Relaxed structures from a DFT study of In on Ga's site next to interstitial H in Ga2O3 (C2/m); at a 6-fold site of Ga

They can include metastable forms, forms that only their symmetry keeps from distorting, and reference structures, such as a clean host or a free molecule. Many lattices were held, and may come from another functional. Learned potentials proposed many of the starting structures, and made any amorphous part.

A supercell with the defect (67 Ga, 1 H, 1 In and 102 O atoms, charge +1), relaxed in r2SCAN:
171
Lattice="-3.3507 -4.5598 -11.2842 -1.3888 -12.1593 5.641 -10.8679 6.0797 -5.6454" pbc="T T T"
Ga -13.522 1.518 -15.262
O -13.017 -4.562 -13.492
O -13.027 -1.511 -13.491
O -13.014 1.532 -13.496
Ga -10.177 -3.051 -12.954
Ga -10.185 -0.016 -12.96
O -9.173 -4.569 -12.67
O -9.181 -1.53 -12.663
Ga -13.376 -6.086 -12.342
Ga -13.365 -3.036 -12.335
Ga -13.379 0.014 -12.334
O -11.503 -6.087 -11.64
O -5.383 -4.566 -11.637
O -11.505 -3.035 -11.639
O -11.503 0.005 -11.636
O -7.436 -6.091 -10.952
O -13.579 -7.605 -10.947
O -13.566 -4.561 -10.947
O -7.442 -3.051 -10.932
O -13.563 -1.511 -10.936
Ga -11.735 -10.666 -10.263
Ga -11.718 -7.592 -10.244
Ga -5.556 -6.079 -10.233
Ga -11.691 -4.546 -10.248
Ga -5.549 -3.045 -10.236
Ga -11.687 -1.513 -10.232
Ga -11.691 1.522 -10.232
Ga -8.902 -9.14 -9.857
O -3.649 -6.086 -9.903
O -9.79 -4.535 -9.935
O -9.784 -1.517 -9.905
O -9.776 1.516 -9.926
O -9.8 -7.572 -9.85
Ga -8.777 -6.037 -9.671
Ga -8.777 -3.028 -9.622
Ga -8.795 -0.003 -9.599
O -12.071 -12.177 -9.087
O -12.085 -9.139 -9.121
O -5.93 -7.608 -9.059
O -12.091 -6.063 -9.107
O -5.91 -4.559 -9.085
O -12.065 -3.033 -9.08
O -5.917 -1.528 -9.074
O -12.054 0.006 -9.072
O -12.035 3.049 -9.083
H -7.296 -9.67 -8.321
O -8.198 -9.332 -8.068
O -8.242 -5.941 -7.927
O -8.301 -3.002 -7.851
O -8.319 -12.193 -7.836
O -8.295 0.011 -7.841
Ga -5.449 -13.689 -7.304
Ga -5.363 -10.658 -7.251
Ga -11.665 -9.158 -7.343
Ga -5.353 -7.587 -7.306
Ga -11.635 -6.059 -7.334
Ga -5.449 -4.548 -7.311
Ga -11.585 -3.036 -7.306
Ga -5.446 -1.515 -7.3
Ga -11.58 0 -7.297
Ga -11.567 3.039 -7.31
O -10.574 -10.633 -7.067
O -10.695 -7.624 -7.111
O -4.417 -12.189 -7.021
O -4.397 -9.123 -7.011
O -4.416 -6.048 -7.023
O -10.588 -4.566 -7.035
O -4.446 -3.033 -7.019
O -10.585 -1.517 -7.009
O -10.577 1.518 -7.017
O -10.571 4.559 -7.036
Ga -8.663 -13.726 -6.685
In -8.671 -7.583 -6.721
Ga -8.671 -4.501 -6.69
Ga -2.547 -3.036 -6.684
Ga -8.672 -1.5 -6.683
Ga -8.665 1.525 -6.687
Ga -8.71 -10.766 -6.602
O -6.774 -13.681 -5.989
O -6.772 -10.647 -6.015
O -12.922 -9.129 -5.985
O -6.672 -7.628 -5.976
O -12.916 -6.07 -5.987
O -6.769 -4.546 -5.994
O -6.776 -1.514 -5.991
O -6.775 1.52 -5.997
O -8.837 -12.199 -5.262
O -8.827 -9.227 -5.306
O -8.82 -5.981 -5.252
O -2.703 -4.558 -5.291
O -8.846 -3.012 -5.293
O -2.704 -1.517 -5.292
O -8.835 0.004 -5.291
O -8.836 3.035 -5.303
Ga -6.926 -12.178 -4.576
Ga -6.903 -9.14 -4.587
Ga -13.065 -7.592 -4.601
Ga -6.924 -6.062 -4.583
Ga -6.942 -3.029 -4.604
Ga -6.944 -0.002 -4.595
Ga -6.951 3.028 -4.604
O -5.032 -15.199 -4.266
O -5.019 -12.159 -4.269
O -5.007 -9.135 -4.251
O -11.13 -7.591 -4.314
O -5.025 -6.085 -4.254
O -11.18 -4.537 -4.266
O -5.034 -3.041 -4.256
O -5.037 -0.005 -4.266
O -11.193 -1.493 -4.237
O -11.158 1.525 -4.25
Ga -4.03 -13.684 -3.975
Ga -4.002 -10.651 -3.966
Ga -10.172 -9.128 -3.983
Ga -4.02 -7.605 -3.977
Ga -10.176 -6.048 -3.969
Ga -4.033 -4.56 -3.987
Ga -10.181 -3.018 -3.982
Ga -4.035 -1.522 -3.987
Ga -10.154 0.007 -3.975
Ga -10.15 3.045 -3.98
O -7.32 -7.608 -3.458
O -7.294 -10.648 -3.44
O -7.301 -4.545 -3.445
O -7.309 -1.522 -3.438
O -7.318 1.514 -3.439
O -3.543 -13.679 -2.204
O -3.542 -10.642 -2.192
O -9.687 -9.123 -2.219
O -3.548 -7.6 -2.198
O -9.681 -6.075 -2.208
O -3.537 -4.564 -2.217
O -9.673 -3.043 -2.217
O -3.542 -1.526 -2.218
O -3.544 1.502 -2.21
Ga -6.828 -10.635 -1.661
Ga -6.842 -7.596 -1.677
Ga -6.845 -4.554 -1.682
Ga -6.825 -1.526 -1.671
O -5.831 -12.156 -1.382
O -5.833 -9.109 -1.383
O -5.839 -6.073 -1.387
O -11.963 -4.563 -1.389
O -5.832 -3.048 -1.346
Ga -10.057 -7.603 -1.065
Ga -3.922 -6.082 -1.068
Ga -10.057 -4.557 -1.056
Ga -3.909 -3.04 -1.079
Ga -3.913 -0.014 -1.056
Ga -3.93 -12.161 -1.039
Ga -3.926 -9.119 -1.042
O -8.178 -7.61 -0.37
O -8.159 -4.557 -0.355
O -2.045 -9.105 -0.341
O -2.039 -6.069 -0.32
O -2.03 -3.043 -0.347
O -10.243 -6.089 0.333
O -4.092 -4.559 0.316
O -4.101 -10.63 0.354
O -4.102 -7.576 0.37
Ga -2.178 -4.539 1.029
Ga -2.218 -10.625 1.05
Ga -2.229 -7.582 1.063
O -6.479 -6.128 1.339
O -6.434 -9.133 1.377
Ga -5.429 -10.648 1.663
Ga -5.442 -7.62 1.672
O -2.562 -12.156 2.201
O -2.593 -9.099 2.213
O -2.628 -6.01 2.276
Ga -2.094 -12.162 3.976

A supercell with the defect (31 Ga, 1 H, 1 In and 48 O atoms, charge +1), relaxed in r2SCAN:
81
Lattice="-7.5171 -1.5199 5.6388 -6.1283 7.5996 -0.0022 -4.7395 -7.5996 -5.6432" pbc="T T T"
O -8.833 -3.036 -5.309
Ga -6.931 -6.073 -4.57
Ga -6.98 -3.06 -4.603
O -5.032 -6.091 -4.255
O -11.146 -1.538 -4.252
Ga -4.045 -4.573 -3.969
Ga -10.141 -3.049 -3.978
Ga -10.16 -0.01 -3.986
O -7.328 -7.623 -3.459
O -7.349 -1.529 -3.475
O -7.314 -4.563 -3.418
O -3.461 -1.732 -2.428
O -9.661 -6.066 -2.203
O -9.652 -3.04 -2.212
O -9.665 -0.019 -2.217
O -9.71 3.006 -2.194
Ga -12.975 -3.041 -1.699
Ga -6.923 -1.56 -1.699
Ga -12.987 -0.013 -1.682
Ga -6.897 1.526 -1.688
Ga -6.836 -4.576 -1.65
O -5.952 -0.03 -1.467
O -11.957 -4.543 -1.388
O -5.84 -3.033 -1.404
O -11.976 -1.525 -1.367
O -11.975 1.497 -1.377
O -5.812 2.996 -1.395
Ga -10.032 -7.582 -1.052
Ga -10.047 -4.553 -1.065
Ga -10.063 -1.524 -1.069
In -3.926 0.012 -1.087
Ga -10.064 1.475 -1.052
Ga -3.971 -3.165 -0.965
O -14.273 -3.023 -0.353
O -14.298 0.013 -0.35
O -8.161 4.547 -0.382
O -8.164 -4.54 -0.324
O -8.185 -1.529 -0.337
O -1.93 -0.033 -0.333
O -8.18 1.519 -0.346
O -10.23 -3.032 0.317
O -4.086 -1.629 0.328
O -16.357 -1.507 0.333
O -10.229 -0.009 0.335
O -10.231 -6.042 0.359
O -4.073 1.602 0.393
O -10.235 2.994 0.372
Ga -8.315 -3.016 1.033
Ga -14.5 -1.496 1.043
Ga -8.32 3.02 1.049
Ga -8.296 6.057 1.038
Ga -8.328 -0.002 1.055
Ga -14.5 1.555 1.05
O -12.602 -4.602 1.345
O -6.391 -0.001 1.336
Ga -11.688 -3.048 1.427
O -6.421 -3.033 1.378
O -12.588 -1.481 1.429
O -12.604 1.563 1.38
O -6.418 3.048 1.368
Ga -11.574 0.057 1.61
Ga -5.41 -1.523 1.663
Ga -5.425 1.533 1.677
Ga -11.563 3.049 1.685
O -8.692 -1.522 2.226
O -14.886 0.036 2.183
O -8.664 1.514 2.203
O -8.705 4.549 2.179
O -8.762 -4.483 2.274
H -10.077 -3.592 2.954
O -11.003 0.13 3.343
O -11.044 3.067 3.436
O -11.052 6.097 3.425
Ga -8.13 -1.508 3.981
Ga -8.216 1.531 3.982
Ga -14.268 3.019 4.026
O -7.185 0.03 4.256
O -13.299 4.554 4.266
Ga -11.416 1.555 4.587
Ga -11.402 4.582 4.591
O -9.541 1.514 5.291

A supercell with the defect (31 Ga, 1 H, 1 In and 48 O atoms, charge +1), relaxed in HSE06:
81
Lattice="-7.5171 -1.5199 5.6388 -6.1283 7.5996 -0.0022 -4.7395 -7.5996 -5.6432" pbc="T T T"
O -8.829 -3.039 -5.299
Ga -6.925 -6.071 -4.563
Ga -6.976 -3.06 -4.601
O -5.025 -6.088 -4.258
O -11.139 -1.537 -4.26
Ga -4.05 -4.569 -3.971
Ga -10.147 -3.049 -3.983
Ga -10.167 -0.009 -3.991
O -7.301 -7.622 -3.455
O -7.323 -1.53 -3.472
O -7.288 -4.562 -3.415
O -3.47 -1.721 -2.429
O -9.688 -6.067 -2.203
O -9.676 -3.041 -2.217
O -9.691 -0.019 -2.22
O -9.736 3.008 -2.194
Ga -12.971 -3.042 -1.696
Ga -6.913 -1.557 -1.695
Ga -12.98 -0.013 -1.677
Ga -6.887 1.527 -1.685
Ga -6.829 -4.573 -1.646
O -5.95 -0.028 -1.465
O -11.964 -4.544 -1.384
O -5.843 -3.032 -1.396
O -11.981 -1.527 -1.369
O -11.981 1.499 -1.372
O -5.821 3.001 -1.389
Ga -10.035 -7.584 -1.055
Ga -10.052 -4.553 -1.068
Ga -10.066 -1.526 -1.074
In -3.928 0.015 -1.071
Ga -10.067 1.473 -1.056
Ga -3.975 -3.17 -0.956
O -14.279 -3.024 -0.366
O -14.303 0.011 -0.363
O -8.182 1.52 -0.357
O -8.165 4.549 -0.389
O -8.167 -4.54 -0.333
O -8.186 -1.53 -0.348
O -1.932 -0.035 -0.34
O -10.23 -3.032 0.32
O -4.086 -1.628 0.338
O -16.354 -1.509 0.343
O -10.228 -0.007 0.343
O -10.228 -6.043 0.37
O -4.068 1.599 0.406
O -10.233 2.997 0.383
Ga -8.314 -3.016 1.032
Ga -14.498 -1.497 1.044
Ga -8.29 6.057 1.042
Ga -8.326 -0.001 1.055
Ga -14.498 1.553 1.051
Ga -8.315 3.018 1.053
O -12.595 -4.596 1.338
O -6.386 0 1.332
Ga -11.686 -3.047 1.425
O -6.418 -3.035 1.372
O -12.581 -1.485 1.41
O -12.598 1.56 1.373
O -6.412 3.047 1.364
Ga -11.58 0.053 1.609
Ga -5.42 -1.525 1.661
Ga -5.43 1.533 1.676
Ga -11.571 3.047 1.682
O -8.667 -1.521 2.225
O -14.858 0.035 2.186
O -8.641 1.512 2.206
O -8.679 4.548 2.181
O -8.746 -4.482 2.273
H -10.086 -3.57 2.968
O -11.035 0.124 3.345
O -11.071 3.066 3.433
O -11.078 6.096 3.422
Ga -8.126 -1.51 3.983
Ga -8.21 1.529 3.985
Ga -14.27 3.022 4.025
O -7.191 0.027 4.262
O -13.306 4.553 4.27
Ga -11.419 1.556 4.585
Ga -11.406 4.581 4.588
O -9.543 1.514 5.282

A supercell with the defect (31 Ga, 1 H, 1 In and 48 O atoms, charge +1), relaxed in PBEsol:
81
Lattice="-7.5171 -1.5199 5.6388 -6.1283 7.5996 -0.0022 -4.7395 -7.5996 -5.6432" pbc="T T T"
O -8.834 -3.037 -5.31
Ga -6.932 -6.075 -4.567
Ga -6.982 -3.06 -4.598
O -5.032 -6.091 -4.255
O -11.144 -1.538 -4.249
Ga -4.052 -4.571 -3.969
Ga -10.14 -3.048 -3.976
Ga -10.162 -0.009 -3.987
O -7.335 -7.623 -3.458
O -7.358 -1.528 -3.473
O -7.322 -4.564 -3.416
O -3.437 -1.75 -2.435
O -9.654 -6.064 -2.201
O -9.644 -3.039 -2.211
O -9.661 -0.017 -2.218
O -9.707 3.004 -2.196
Ga -12.975 -3.04 -1.696
Ga -6.921 -1.558 -1.698
Ga -12.989 -0.012 -1.683
Ga -6.892 1.526 -1.687
Ga -6.839 -4.574 -1.648
Ga -6.748 4.543 -1.602
O -5.949 -0.029 -1.465
O -11.96 -4.543 -1.389
O -5.845 -3.034 -1.404
O -11.981 -1.524 -1.365
O -11.981 1.499 -1.375
O -5.813 2.998 -1.398
Ga -10.034 -7.581 -1.056
Ga -10.052 -4.551 -1.067
Ga -10.066 -1.522 -1.073
In -3.915 0.004 -1.099
Ga -10.067 1.476 -1.057
Ga -3.972 -3.162 -0.972
O -14.274 -3.023 -0.352
O -8.159 4.545 -0.373
O -8.166 -4.538 -0.315
O -8.185 -1.525 -0.337
O -14.299 0.015 -0.349
O -1.925 -0.034 -0.33
O -8.179 1.52 -0.347
O -10.233 -3.03 0.314
O -4.087 -1.629 0.326
O -16.358 -1.506 0.332
O -10.232 -0.006 0.333
O -10.234 -6.04 0.361
O -4.072 1.597 0.388
O -10.236 2.995 0.37
Ga -8.316 -3.008 1.035
Ga -14.5 -1.496 1.047
Ga -8.296 6.056 1.043
Ga -8.326 0.004 1.056
Ga -14.504 1.554 1.052
Ga -8.317 3.023 1.053
O -12.603 -4.598 1.343
O -6.388 0.002 1.337
Ga -11.685 -3.047 1.435
O -6.422 -3.032 1.381
O -12.588 -1.481 1.436
O -12.608 1.567 1.386
O -6.413 3.048 1.369
Ga -11.578 0.059 1.609
Ga -5.412 -1.52 1.662
Ga -5.421 1.533 1.678
Ga -11.562 3.052 1.685
O -8.694 -1.515 2.223
O -14.891 0.038 2.186
O -8.67 1.517 2.203
O -8.712 4.549 2.183
O -8.789 -4.468 2.29
H -10.047 -3.666 2.912
O -10.993 0.129 3.339
O -11.038 3.066 3.435
O -11.045 6.099 3.423
Ga -8.129 -1.508 3.978
Ga -8.217 1.531 3.98
O -7.187 0.03 4.255
O -13.298 4.556 4.266
Ga -11.416 1.552 4.584
Ga -11.4 4.583 4.586
O -9.541 1.513 5.291

A supercell with the defect (31 Ga, 1 H, 1 In and 48 O atoms, charge +1), relaxed in RPBE:
81
Lattice="-7.5171 -1.5199 5.6388 -6.1283 7.5996 -0.0022 -4.7395 -7.5996 -5.6432" pbc="T T T"
O -8.845 -3.035 -5.324
Ga -6.943 -6.077 -4.565
Ga -6.993 -3.061 -4.59
O -5.04 -6.094 -4.243
O -11.154 -1.54 -4.231
Ga -4.044 -4.575 -3.966
Ga -10.133 -3.049 -3.971
Ga -10.156 -0.011 -3.983
O -7.383 -7.625 -3.457
O -7.406 -1.527 -3.467
O -7.373 -4.567 -3.413
O -3.435 -1.744 -2.439
O -9.604 -6.064 -2.208
O -9.596 -3.038 -2.215
O -9.613 -0.018 -2.223
O -9.658 3.005 -2.203
Ga -6.848 -4.578 -1.653
Ga -12.984 -3.04 -1.705
Ga -6.93 -1.56 -1.699
Ga -12.996 -0.014 -1.689
Ga -6.902 1.523 -1.689
Ga -6.745 4.538 -1.605
O -5.948 -0.031 -1.463
O -11.952 -4.541 -1.401
O -5.842 -3.037 -1.419
O -11.976 -1.525 -1.37
O -11.974 1.496 -1.391
O -5.803 2.99 -1.411
Ga -10.022 -7.579 -1.061
Ga -10.041 -4.551 -1.074
Ga -10.058 -1.522 -1.078
In -3.91 0.006 -1.12
Ga -10.059 1.476 -1.064
Ga -3.97 -3.162 -0.982
O -8.151 4.547 -0.37
O -8.156 -4.538 -0.305
O -14.258 -3.022 -0.334
O -8.176 -1.525 -0.321
O -14.285 0.017 -0.333
O -1.919 -0.033 -0.326
O -8.171 1.52 -0.333
O -10.243 -6.039 0.349
O -10.24 -3.032 0.309
O -4.095 -1.625 0.309
O -16.368 -1.505 0.319
O -10.24 -0.011 0.323
O -4.084 1.594 0.372
O -10.247 2.991 0.358
Ga -8.319 -3.01 1.046
Ga -8.306 6.056 1.042
Ga -14.51 -1.494 1.057
Ga -8.334 0.001 1.068
Ga -14.509 1.554 1.062
Ga -8.326 3.024 1.056
O -12.614 -4.604 1.36
Ga -11.697 -3.047 1.422
O -6.422 -3.026 1.395
O -6.397 0.001 1.354
O -12.61 1.568 1.4
O -6.42 3.049 1.381
O -12.598 -1.477 1.467
Ga -11.57 0.062 1.612
Ga -5.397 -1.516 1.666
Ga -5.416 1.533 1.679
Ga -11.555 3.054 1.69
O -8.746 -1.519 2.235
O -14.941 0.039 2.192
O -8.713 1.519 2.208
O -8.761 4.551 2.183
O -8.802 -4.477 2.291
H -10.055 -3.643 2.918
O -10.94 0.131 3.331
O -10.983 3.067 3.43
O -10.99 6.1 3.42
Ga -8.13 -1.507 3.976
Ga -8.222 1.533 3.978
O -7.177 0.033 4.239
O -13.288 4.555 4.253
Ga -11.405 1.55 4.575
Ga -11.387 4.584 4.58
O -9.531 1.511 5.304
